Relaxed surfaces of GaCu3S4 (P2221)

Miller indices refer to the conventional cell with roughly a = 5.2 Å, b = 10.5 Å, c = 5.2 Å. A slab's termination, or an adsorbate's site, needn't be the most stable one. Unless it was free, the lattice is the bulk crystal's, which may come from another functional.

A (120) slab (18 Cu, 6 Ga and 24 S atoms), relaxed in r2SCAN:
48
Lattice="5.2177 0 0 0 14.8282 0 0 0 23.4987" pbc="T T F"
S 2.602 2.828 6.807
S 2.604 6.495 6.948
S 2.632 13.9 6.971
S 2.417 10.104 7.152
Cu 1.654 0.981 7.487
Cu 1.618 12.052 7.546
Ga 1.61 4.634 7.575
Cu 1.484 8.241 7.696
Cu 3.773 2.771 8.75
Ga 3.879 13.841 8.831
S 5.17 0.94 8.909
Cu 3.813 6.508 8.894
Cu 3.772 10.125 8.895
S 5.117 4.626 9.02
S 5.166 11.949 8.977
S 5.101 8.336 9.129
S 2.598 2.803 10.734
Ga 1.273 0.947 10.817
S 2.592 6.467 10.823
S 2.562 10.161 10.843
Cu 1.239 12.006 10.843
S 2.583 13.864 10.782
Cu 1.262 4.653 10.853
Cu 1.264 8.283 10.904
Cu 3.873 2.783 12.594
Cu 3.871 6.414 12.645
S 5.171 0.905 12.655
S 5.201 4.599 12.676
Ga 3.882 10.119 12.682
S 5.192 12.03 12.717
Cu 3.848 13.888 12.656
S 5.207 8.263 12.765
S 2.492 2.73 14.369
S 2.509 6.44 14.479
S 2.557 13.946 14.521
Cu 1.163 0.941 14.604
Cu 1.204 4.558 14.605
S 2.561 10.126 14.59
Cu 1.164 8.295 14.749
Ga 1.27 12.054 14.667
Cu 4.092 2.825 15.803
Ga 4.219 6.432 15.924
Cu 4.263 10.086 16.011
Cu 4.227 13.842 15.952
S 5.026 0.962 16.347
S 0.023 11.995 16.528
S 5.213 4.571 16.551
S 5.211 8.239 16.692

A (120) slab (18 Cu, 6 Ga and 24 S atoms), relaxed in r2SCAN:
48
Lattice="5.2177 0 0 0 14.8282 0 0 0 23.5071" pbc="T T F"
S 0.004 12.021 6.806
S 0.082 0.897 6.986
S 5.139 4.651 7.016
S 5.036 8.306 7.134
Ga 4.263 13.826 7.547
Cu 4.249 2.768 7.562
Cu 4.097 6.443 7.618
Cu 4.194 10.235 7.562
Cu 1.175 11.957 8.787
Ga 1.306 1.012 8.948
Cu 1.134 4.642 8.867
Cu 1.18 8.283 8.878
S 2.581 2.869 8.988
S 2.526 10.124 8.974
S 2.525 13.844 8.956
S 2.499 6.453 9.063
S 5.179 0.903 10.784
S 5.208 4.607 10.833
Ga 3.863 10.079 10.828
S 5.188 11.989 10.762
Cu 3.886 13.858 10.806
Cu 3.889 2.796 10.873
Cu 3.843 6.4 10.866
S 5.199 8.239 10.853
Cu 1.235 0.904 12.641
Cu 1.28 4.508 12.635
S 2.599 2.697 12.674
S 2.57 6.402 12.723
Cu 1.277 8.274 12.701
S 2.579 10.144 12.745
Ga 1.254 12.053 12.679
S 2.59 13.893 12.654
S 5.108 0.851 14.444
S 5.19 4.436 14.519
S 5.135 12.009 14.533
Cu 3.742 2.662 14.64
Ga 3.915 6.292 14.559
S 5.133 8.289 14.551
Cu 3.789 13.849 14.629
Cu 3.784 10.175 14.72
Cu 1.488 0.862 15.889
Cu 1.64 4.537 15.945
Cu 1.585 11.897 15.945
Ga 1.654 8.306 15.96
S 2.427 13.826 16.373
S 2.53 2.654 16.491
S 2.691 6.408 16.521
S 2.613 10.111 16.701

A (101) slab (18 Cu, 6 Ga and 24 S atoms), relaxed in r2SCAN with the first 16 atoms held:
48
Lattice="7.424 0 0 0 10.4072 0 0 0 23.4471" pbc="T T F"
S 0.888 0 10.794
S 4.612 0 10.782
Cu 2.75 3.947 10.788
Cu 6.462 3.955 10.788
S 0.898 5.204 10.784
S 4.603 5.204 10.791
Ga 2.75 9.036 10.788
Cu 6.462 9.085 10.788
Cu 0.872 1.322 12.644
Ga 4.584 1.371 12.644
S 2.706 2.647 12.649
S 6.462 2.647 12.638
Cu 0.872 6.452 12.644
Cu 4.584 6.46 12.644
S 6.446 7.76 12.622
S 2.722 7.76 12.665
S 4.622 10.37 6.814
S 4.643 5.24 6.894
S 0.899 0.018 7.004
S 0.922 5.087 7.048
Cu 2.84 4.207 7.463
Cu 6.437 4.194 7.495
Cu 2.803 9.385 7.547
Ga 6.411 9.386 7.585
Cu 4.635 1.144 8.767
Cu 4.612 6.347 8.821
Cu 0.93 6.378 8.83
Ga 0.942 1.343 8.875
S 2.845 2.572 8.934
S 6.438 2.558 8.97
S 2.775 7.705 8.956
S 6.477 7.682 9.003
S 0.852 5.131 14.447
S 4.552 5.156 14.465
Ga 6.413 9.044 14.534
S 0.906 10.356 14.475
S 4.523 10.377 14.481
Cu 2.72 3.863 14.594
Cu 6.396 3.856 14.62
Cu 2.736 8.917 14.656
Ga 0.822 1.7 15.918
Cu 4.536 1.678 15.902
Cu 0.791 6.762 15.869
Cu 4.608 6.789 15.889
S 2.694 7.596 16.417
S 2.685 2.667 16.545
S 6.417 7.886 16.46
S 6.389 2.649 16.567

A (021) slab (18 Cu, 6 Ga and 24 S atoms), relaxed in r2SCAN with the first 16 atoms held:
48
Lattice="5.2812 0 0 0 14.7379 0 0 0 23.4411" pbc="T T F"
S 3.952 0 10.794
Cu 2.641 1.857 10.78
S 3.941 3.709 10.754
Cu 2.641 5.564 10.757
S 3.966 7.369 10.794
Cu 2.641 9.174 10.832
S 3.941 11.029 10.835
Cu 2.641 12.881 10.809
S 1.329 1.847 12.637
Ga 0 3.739 12.587
S 1.34 5.572 12.613
Cu 0 7.405 12.605
S 1.316 9.216 12.637
Cu 0 11.027 12.668
S 1.34 12.861 12.661
Ga 0 14.693 12.687
S 4.232 11.033 6.886
S 3.945 14.64 7.028
S 3.774 3.748 7.093
S 3.823 7.512 7.087
Cu 2.978 1.797 7.513
Cu 2.978 12.682 7.543
Cu 2.875 5.636 7.572
Cu 2.907 9.454 7.574
Ga 5.258 0.042 8.842
Cu 5.177 3.735 8.822
S 1.291 1.914 8.928
Cu 5.144 7.35 8.851
Ga 5.23 10.999 8.924
S 1.23 5.555 8.992
S 1.285 9.138 9.012
S 1.31 12.887 8.973
S 3.853 7.38 14.407
S 3.892 11.063 14.437
S 3.945 3.668 14.49
S 3.926 14.714 14.528
Cu 2.549 1.805 14.627
Cu 2.557 5.507 14.566
Cu 2.541 9.264 14.564
Cu 2.569 12.876 14.614
Ga 0.295 7.405 15.775
Cu 0.265 10.987 15.831
Cu 0.36 0.069 15.906
Ga 0.413 3.644 15.896
S 1.175 12.864 16.33
S 1.325 9.171 16.53
S 1.417 1.869 16.636
S 1.337 5.561 16.556

A (111) slab (18 Cu, 6 Ga and 24 S atoms), relaxed in r2SCAN with the first 20 atoms held:
48
Lattice="7.424 0 0 -3.667 11.0492 0 0 0 24.2354" pbc="T T F"
S 2.795 2.184 10.163
S 6.463 2.18 10.173
Ga -0.917 8.822 10.566
Cu 2.795 8.869 10.583
S -2.779 10.112 11.032
S 0.945 10.116 11.021
Cu 0.917 5.773 11.449
Cu 4.629 5.765 11.446
S -0.945 6.99 11.906
S 2.779 7.005 11.865
Cu 2.75 2.782 12.353
Cu 6.462 2.79 12.355
S 0.898 3.967 12.772
S 4.603 3.965 12.778
Cu -2.795 10.736 13.219
Ga 0.917 10.782 13.235
S 2.706 0.933 13.669
S 6.462 0.937 13.659
Cu -0.962 7.622 14.079
Ga 2.75 7.575 14.062
S 4.584 0.63 7.263
S 0.857 0.555 7.482
Cu -0.888 10.523 7.628
Ga 2.685 10.496 7.667
S 2.765 8.353 8.234
S -0.916 8.422 8.308
Cu 0.91 7.281 8.486
Cu 4.649 7.328 8.484
S 0.92 5.267 9.209
S 4.636 5.295 9.184
Cu -0.941 4.174 9.312
Cu 2.786 4.184 9.316
Cu 4.623 0.892 9.554
Ga 0.926 1.004 9.736
S -2.804 8.878 14.541
S 0.889 8.88 14.535
Cu 0.867 4.647 14.908
Cu 4.596 4.632 14.915
S -0.982 5.754 15.231
S 2.733 5.817 15.445
Cu 2.722 1.587 15.889
Cu 6.417 1.589 15.906
S 0.854 2.768 16.045
S 4.568 2.776 16.082
Ga -2.864 10.136 16.445
Cu 0.862 10.078 16.403
S -0.982 10.845 17.328
S 2.699 10.855 17.342
